Relaxed point defects in LaSrZnSbO6 (P-1)

Each is one defect in a periodic cell, named by the atoms that it adds and removes. Nearby atoms may have rearranged, and its site needn't be the most stable one. Unless it was free, the lattice is the bulk crystal's, which may come from another functional.

One O vacancy (La8O47Sb8Sr8Zn8, charge +2), loosely relaxed in r2SCAN:
79
Lattice="5.6522 -5.6511 -7.9787 -5.6584 5.6757 -7.9808 5.6677 5.6801 7.9732" pbc="T T T"
La -0.11 0.228 -13.931
O -1.547 1.635 -12.223
Zn 2.822 0.042 -11.949
Sb -0.025 2.864 -11.947
O 1.124 1.251 -11.654
Sr 2.791 2.692 -9.968
O -0.421 3.014 -10.001
O 3.28 0.098 -9.912
O 1.65 -1.495 -8.336
O 1.244 1.178 -8.295
O 1.615 4.175 -8.264
Zn 5.648 -2.806 -7.966
Sb 2.843 0.036 -7.981
Zn 0.011 2.83 -8.004
Zn 5.633 2.84 -7.997
Sb -2.943 5.56 -8.026
O 4.425 -1.126 -7.672
O 4.052 1.564 -7.658
O 4.458 4.565 -7.73
O -1.191 4.763 -7.664
O 2.373 -0.041 -6.058
O -3.237 5.789 -6.112
Sr 2.887 -2.646 -5.971
La -0.043 0.201 -5.994
La 5.609 0.226 -5.989
O 0.341 2.772 -5.957
Sr 2.878 3.013 -6.004
O 2.501 5.632 -6.036
O 5.994 -2.966 -5.914
O 6.039 2.747 -5.927
Sr -2.805 2.943 -5.942
La 0.127 5.716 -5.825
O 4.506 -1.19 -4.272
O -1.51 1.559 -4.282
O 4.127 1.64 -4.287
O -1.234 4.391 -4.297
O 4.498 4.459 -4.269
O -1.514 7.26 -4.296
Zn 2.834 0.021 -4.014
Zn 8.465 0.019 -4.012
Sb -0.03 2.826 -4
Sb 5.653 2.86 -3.978
Zn 2.864 5.686 -3.966
Sb -0.005 8.5 -4.021
O 1.441 4.144 -3.802
O 7.189 -1.618 -3.711
O 1.159 1.246 -3.715
O 6.814 1.268 -3.685
O 7.165 4.109 -3.706
O 1.15 6.899 -3.675
Sr 2.739 2.76 -2.121
O -0.356 2.961 -2.058
Sr 2.761 8.239 -2.07
O -0.388 8.666 -2.082
La 5.76 -0.177 -2.005
O 8.883 0.083 -1.958
Sr 8.476 2.71 -2.036
O 5.258 2.96 -2.007
La 0.017 5.485 -1.958
La 5.718 5.505 -2.012
O 3.364 0.267 -1.85
O 3.291 5.665 -1.924
O 1.284 1.181 -0.357
O 1.638 9.717 -0.382
O 6.872 1.187 -0.291
O 1.618 4.107 -0.314
O 1.257 6.813 -0.324
Sb 8.497 0.032 -0.009
Zn 5.839 2.942 0.005
Sb 2.831 5.63 0.01
O 9.708 1.565 0.288
O 4.072 7.161 0.322
O 4.384 4.398 0.375
O 2.368 5.621 1.94
O 6.021 2.58 2.001
Sr 2.806 3.028 2.101
O 4.517 4.434 3.641
O 7.188 4.067 4.237
La 5.621 5.49 5.906

One O vacancy (La8O47Sb8Sr8Zn8), loosely relaxed in r2SCAN:
79
Lattice="5.6522 -5.6511 -7.9787 -5.6584 5.6757 -7.9808 5.6677 5.6801 7.9732" pbc="T T T"
La -0.038 0.211 -13.995
O -1.53 1.628 -12.277
Zn 2.799 0.012 -11.959
Sb -0.003 2.847 -11.973
O 1.136 1.257 -11.604
Sr 2.817 2.692 -9.989
O -0.421 2.992 -10.038
O 3.293 0.088 -9.91
O 1.632 -1.507 -8.314
O 1.252 1.187 -8.299
O 1.65 4.152 -8.315
O -3.965 4.258 -8.257
Zn 5.625 -2.81 -7.982
Sb 2.84 0.032 -7.98
Zn 0.012 2.856 -7.993
O 4.07 1.555 -7.66
O -1.16 4.519 -7.661
O 4.439 4.55 -7.705
O 4.419 -1.136 -7.647
O 2.368 -0.031 -6.053
O 2.425 5.606 -6.057
Sr 2.862 -2.644 -5.957
La -0.053 0.219 -5.975
La 5.629 0.233 -5.984
Sr 2.891 3.03 -6.004
Sr -2.781 3.069 -6.042
O 6.062 -2.967 -5.925
O 0.403 2.731 -5.934
O 6.068 2.745 -5.913
O -3.351 5.599 -5.947
La 0.058 5.745 -5.934
O 4.528 -1.216 -4.338
O -1.547 1.614 -4.326
O 4.129 1.645 -4.313
O -1.183 4.432 -4.325
O 4.513 4.46 -4.287
O -1.522 7.277 -4.267
Zn 2.838 0.009 -4.01
Zn 8.481 0.039 -3.981
Sb -0.032 2.841 -4.001
Sb 5.652 2.855 -3.964
Zn 2.865 5.704 -3.98
Sb 0.001 8.497 -4.022
O 7.192 -1.609 -3.7
O 1.124 1.247 -3.684
O 6.781 1.239 -3.659
O 1.48 4.111 -3.748
O 1.16 6.902 -3.694
O 7.151 4.076 -3.596
Sr 2.719 2.68 -2.086
O -0.403 3.026 -2.072
O -0.328 8.647 -2.059
La 5.647 -0.211 -2.011
O 3.254 0.062 -2.017
O 8.958 0.09 -1.954
Sr 8.469 2.678 -2.01
O 5.197 2.944 -2.007
La 0.043 5.516 -1.989
La 5.705 5.519 -2.004
Sr 2.776 8.404 -1.983
O 3.298 5.748 -1.932
O 1.608 4.16 -0.362
O 6.822 1.145 -0.314
O 1.082 1.18 -0.316
O 1.282 6.875 -0.311
Sb 8.485 0.026 -0.027
Zn 5.771 2.904 -0.018
Sb 2.839 5.661 -0.001
Zn 0.05 8.548 0.011
Sb 2.906 0.194 0.053
O 9.618 1.596 0.296
O 4.086 7.159 0.34
O 4.394 4.437 0.354
O 2.373 5.591 1.933
O 6.001 2.596 1.992
Sr 2.865 3.035 2.064
O 4.514 4.426 3.639
O 7.19 4.045 4.196
La 5.757 5.471 6.005

One O vacancy (La8O47Sb8Sr8Zn8, charge +1, atomic moments summing to 0.7 μB), loosely relaxed in r2SCAN:
79
Lattice="5.6522 -5.6511 -7.9787 -5.6584 5.6757 -7.9808 5.6677 5.6801 7.9732" pbc="T T T"
La -0.084 0.212 -13.964
O -1.546 1.627 -12.256
Zn 2.802 0.018 -11.962
Sb -0.017 2.845 -11.967
O 1.124 1.244 -11.629
Sr 2.797 2.682 -9.983
O -0.426 2.995 -10.027
O 3.281 0.082 -9.916
O 1.635 -1.511 -8.328
O 1.242 1.177 -8.3
O -3.994 4.164 -8.304
O 1.628 4.155 -8.298
Zn 5.634 -2.817 -7.981
Sb 2.835 0.026 -7.984
Zn -0.003 2.842 -8.005
O 4.416 -1.139 -7.665
O 4.061 1.553 -7.67
O -1.182 4.601 -7.661
O 4.443 4.551 -7.721
O 2.368 -0.041 -6.059
Sr 2.868 -2.649 -5.967
La -0.051 0.206 -5.986
La 5.617 0.22 -5.995
O 0.369 2.746 -5.951
Sr -2.798 3.015 -6.003
Sr 2.877 3.015 -6.01
O 2.457 5.611 -6.048
O -3.312 5.663 -6.015
O 6.027 -2.979 -5.926
O 6.048 2.739 -5.926
La 0.091 5.729 -5.879
O 4.515 -1.211 -4.315
O -1.538 1.586 -4.313
O 4.122 1.635 -4.309
O -1.209 4.409 -4.315
O 4.502 4.452 -4.28
O -1.523 7.264 -4.28
Zn 2.832 0.005 -4.008
Zn 8.468 0.022 -4.007
Sb -0.034 2.827 -4.005
Sb 5.648 2.849 -3.976
Zn 2.86 5.69 -3.972
Sb -0.003 8.493 -4.026
O 1.458 4.121 -3.777
O 7.188 -1.623 -3.709
O 1.135 1.239 -3.701
O 6.789 1.241 -3.678
O 7.155 4.08 -3.654
O 1.152 6.896 -3.684
Sr 2.724 2.711 -2.107
O -0.388 2.988 -2.07
O -0.358 8.653 -2.072
La 5.705 -0.21 -2.017
O 3.294 0.133 -1.96
O 8.915 0.084 -1.96
Sr 8.468 2.687 -2.028
O 5.222 2.94 -2.012
La 0.029 5.491 -1.978
La 5.707 5.504 -2.011
Sr 2.763 8.321 -2.026
O 3.293 5.704 -1.931
O 1.168 1.173 -0.339
O 6.833 1.151 -0.302
O 1.608 4.129 -0.348
O 1.267 6.841 -0.321
Sb 2.817 0.046 0.003
Sb 8.484 0.022 -0.02
Zn 5.8 2.912 -0.013
Sb 2.832 5.639 0
Zn 0.02 8.518 -0.007
O 9.658 1.572 0.29
O 4.073 7.154 0.332
O 4.389 4.414 0.357
O 2.365 5.588 1.93
O 6.005 2.581 1.993
Sr 2.835 3.018 2.069
O 4.511 4.424 3.639
O 7.185 4.051 4.216
La 5.687 5.475 5.954

One O vacancy (La8O47Sb8Sr8Zn8, charge +2), relaxed in HSE06:
79
Lattice="5.6522 -5.6511 -7.9787 -5.6584 5.6757 -7.9808 5.6677 5.6801 7.9732" pbc="T T T"
La -0.109 0.254 -13.936
O -1.546 1.649 -12.235
Zn 2.825 0.038 -11.952
Sb -0.026 2.867 -11.942
O 1.105 1.253 -11.639
Sr 2.791 2.677 -9.972
O -0.436 3.032 -10.009
O 3.301 0.111 -9.901
O 1.668 -1.492 -8.358
O 1.244 1.161 -8.311
O 1.632 4.181 -8.289
Zn 5.648 -2.806 -7.971
Sb 2.843 0.037 -7.981
Zn 0.022 2.825 -8.005
Zn 5.629 2.838 -7.997
Sb -2.953 5.545 -8.038
O 4.427 -1.109 -7.662
O 4.457 4.584 -7.717
O 4.037 1.562 -7.639
O -1.195 4.806 -7.646
O 2.355 -0.057 -6.073
O -3.256 5.792 -6.135
Sr 2.881 -2.63 -5.968
La -0.046 0.218 -5.997
La 5.606 0.248 -5.983
Sr 2.875 3.027 -6.001
O 2.486 5.62 -6.047
O 6.004 -2.97 -5.899
O 6.054 2.73 -5.916
O 0.352 2.751 -5.948
Sr -2.804 2.953 -5.944
La 0.132 5.731 -5.824
O 4.52 -1.19 -4.284
O -1.507 1.573 -4.293
O 4.128 1.652 -4.3
O -1.212 4.393 -4.318
O 4.525 4.462 -4.289
O -1.516 7.276 -4.312
Zn 2.83 0.022 -4.017
Zn 8.465 0.024 -4.009
Sb -0.026 2.827 -4.003
Sb 5.654 2.856 -3.98
Zn 2.868 5.678 -3.965
Sb -0.005 8.499 -4.02
O 1.443 4.127 -3.789
O 7.183 -1.626 -3.693
O 1.137 1.242 -3.697
O 6.797 1.264 -3.673
O 7.166 4.095 -3.698
O 1.131 6.895 -3.666
Sr 2.745 2.747 -2.128
O -0.373 2.976 -2.074
Sr 2.762 8.223 -2.07
O -0.402 8.677 -2.094
La 5.753 -0.179 -1.992
Sr 8.474 2.695 -2.036
O 5.256 2.977 -2.024
La 0.023 5.46 -1.959
La 5.719 5.483 -2.014
O 8.902 0.101 -1.944
O 3.308 5.678 -1.913
O 3.378 0.288 -1.825
O 1.271 1.149 -0.372
O 1.658 9.699 -0.399
O 6.877 1.175 -0.292
O 1.638 4.102 -0.333
O 1.255 6.787 -0.333
Sb 8.499 0.035 -0.009
Zn 5.856 2.949 0.003
Sb 2.835 5.627 0.009
O 9.691 1.568 0.316
O 4.057 7.154 0.344
O 4.385 4.41 0.382
O 2.353 5.6 1.928
O 6.021 2.571 2.015
Sr 2.8 3.047 2.112
O 4.534 4.435 3.632
O 7.183 4.05 4.249
La 5.62 5.468 5.909

One O vacancy (La8O47Sb8Sr8Zn8, charge +1, atomic moments summing to 0.7 μB), loosely relaxed in HSE06:
79
Lattice="5.6522 -5.6511 -7.9787 -5.6584 5.6757 -7.9808 5.6677 5.6801 7.9732" pbc="T T T"
La -0.087 0.232 -13.965
O -1.544 1.641 -12.272
Zn 2.805 0.019 -11.968
Sb -0.018 2.846 -11.964
O 1.104 1.243 -11.618
Sr 2.802 2.665 -9.981
O -0.437 3.01 -10.036
O 3.3 0.096 -9.904
O 1.657 -1.504 -8.35
O 1.24 1.158 -8.312
O -3.988 4.149 -8.333
O 1.644 4.16 -8.32
Zn 5.638 -2.817 -7.98
Sb 2.838 0.028 -7.984
Zn -0.001 2.843 -7.999
O 4.419 -1.122 -7.651
O 4.442 4.569 -7.707
O 4.041 1.55 -7.644
O -1.19 4.624 -7.645
O 2.348 -0.055 -6.071
O 2.439 5.595 -6.064
Sr 2.865 -2.631 -5.968
La -0.056 0.228 -5.989
La 5.608 0.246 -5.991
Sr -2.8 3.022 -5.998
Sr 2.875 3.026 -6.008
O -3.331 5.642 -6.038
O 6.041 -2.991 -5.91
O 0.381 2.732 -5.934
O 6.061 2.726 -5.912
La 0.094 5.745 -5.883
O 4.535 -1.21 -4.325
O -1.534 1.602 -4.325
O 4.124 1.65 -4.32
O -1.186 4.413 -4.333
O 4.525 4.455 -4.299
O -1.523 7.28 -4.305
Zn 2.831 0.008 -4.005
Zn 8.471 0.025 -4.005
Sb -0.034 2.829 -4.002
Sb 5.648 2.848 -3.975
Zn 2.862 5.687 -3.973
Sb -0.006 8.494 -4.027
O 1.459 4.104 -3.76
O 7.183 -1.634 -3.692
O 1.112 1.237 -3.684
O 6.771 1.239 -3.663
O 1.129 6.891 -3.677
O 7.153 4.066 -3.643
Sr 2.732 2.693 -2.109
O -0.399 3 -2.081
O -0.371 8.664 -2.087
La 5.704 -0.214 -2.007
Sr 8.471 2.672 -2.028
O 5.218 2.958 -2.025
La 0.031 5.469 -1.976
La 5.711 5.48 -2.012
Sr 2.765 8.301 -2.032
O 3.312 0.148 -1.937
O 8.934 0.099 -1.946
O 3.313 5.719 -1.918
O 1.166 1.149 -0.352
O 1.628 4.129 -0.369
O 6.839 1.141 -0.308
O 1.265 6.821 -0.333
Sb 2.798 0.024 -0.005
Sb 8.485 0.023 -0.023
Zn 5.815 2.925 -0.014
Sb 2.833 5.639 -0.001
Zn 0.012 8.513 -0.006
O 9.644 1.569 0.316
O 4.39 4.433 0.365
O 4.056 7.153 0.353
O 2.346 5.576 1.916
O 6.011 2.57 2.005
Sr 2.83 3.04 2.072
O 4.532 4.426 3.621
O 7.182 4.034 4.228
La 5.682 5.453 5.954

One O vacancy (La8O47Sb8Sr8Zn8), loosely relaxed in HSE06:
79
Lattice="5.6522 -5.6511 -7.9787 -5.6584 5.6757 -7.9808 5.6677 5.6801 7.9732" pbc="T T T"
La -0.04 0.232 -13.994
O -1.528 1.644 -12.291
Zn 2.8 0.014 -11.964
Sb -0.003 2.847 -11.972
O 1.115 1.255 -11.589
Sr 2.82 2.675 -9.988
O -0.431 3.006 -10.05
O 3.314 0.103 -9.897
O 1.655 -1.498 -8.337
O 1.25 1.169 -8.312
O 1.664 4.155 -8.338
O -3.953 4.252 -8.281
Zn 5.627 -2.813 -7.983
Sb 2.844 0.035 -7.978
Zn 0.009 2.857 -7.989
O 4.439 4.57 -7.691
O 4.422 -1.119 -7.636
O 4.054 1.553 -7.635
O -1.161 4.537 -7.647
O 2.349 -0.044 -6.064
O 2.402 5.591 -6.072
Sr 2.859 -2.625 -5.956
La -0.059 0.24 -5.977
La 5.625 0.254 -5.984
Sr 2.888 3.045 -6.002
Sr -2.783 3.078 -6.041
O -3.369 5.58 -5.96
O 6.075 -2.982 -5.911
O 0.414 2.716 -5.918
O 6.08 2.73 -5.898
La 0.057 5.767 -5.939
O 4.548 -1.214 -4.349
O -1.542 1.631 -4.336
O 4.132 1.659 -4.327
O -1.16 4.438 -4.342
O 4.536 4.463 -4.301
O -1.521 7.295 -4.289
Zn 2.837 0.012 -4.004
Zn 8.482 0.037 -3.985
Sb -0.029 2.844 -4
Sb 5.652 2.854 -3.964
Zn 2.867 5.704 -3.982
Sb 0.002 8.499 -4.021
O 7.19 -1.624 -3.686
O 1.101 1.246 -3.668
O 1.484 4.095 -3.729
O 1.137 6.898 -3.683
O 6.763 1.236 -3.646
O 7.148 4.062 -3.583
Sr 2.724 2.66 -2.084
O -0.416 3.039 -2.085
O -0.339 8.659 -2.071
La 5.649 -0.223 -2.004
O 3.272 0.076 -2
Sr 8.472 2.665 -2.009
O 5.193 2.96 -2.02
La 0.049 5.492 -1.989
La 5.707 5.495 -2.004
Sr 2.78 8.386 -1.986
O 8.971 0.107 -1.942
O 3.316 5.761 -1.918
O 1.627 4.161 -0.384
O 6.824 1.13 -0.321
O 1.076 1.16 -0.325
O 1.279 6.855 -0.323
Sb 8.483 0.025 -0.029
Zn 5.79 2.916 -0.021
Sb 2.84 5.659 -0.003
Zn 0.046 8.546 0.015
Sb 2.891 0.18 0.052
O 9.599 1.592 0.32
O 4.398 4.453 0.359
O 4.068 7.154 0.36
O 2.353 5.574 1.915
O 6.007 2.587 2.003
Sr 2.86 3.048 2.058
O 4.534 4.426 3.619
O 7.189 4.029 4.213
La 5.753 5.455 6.004
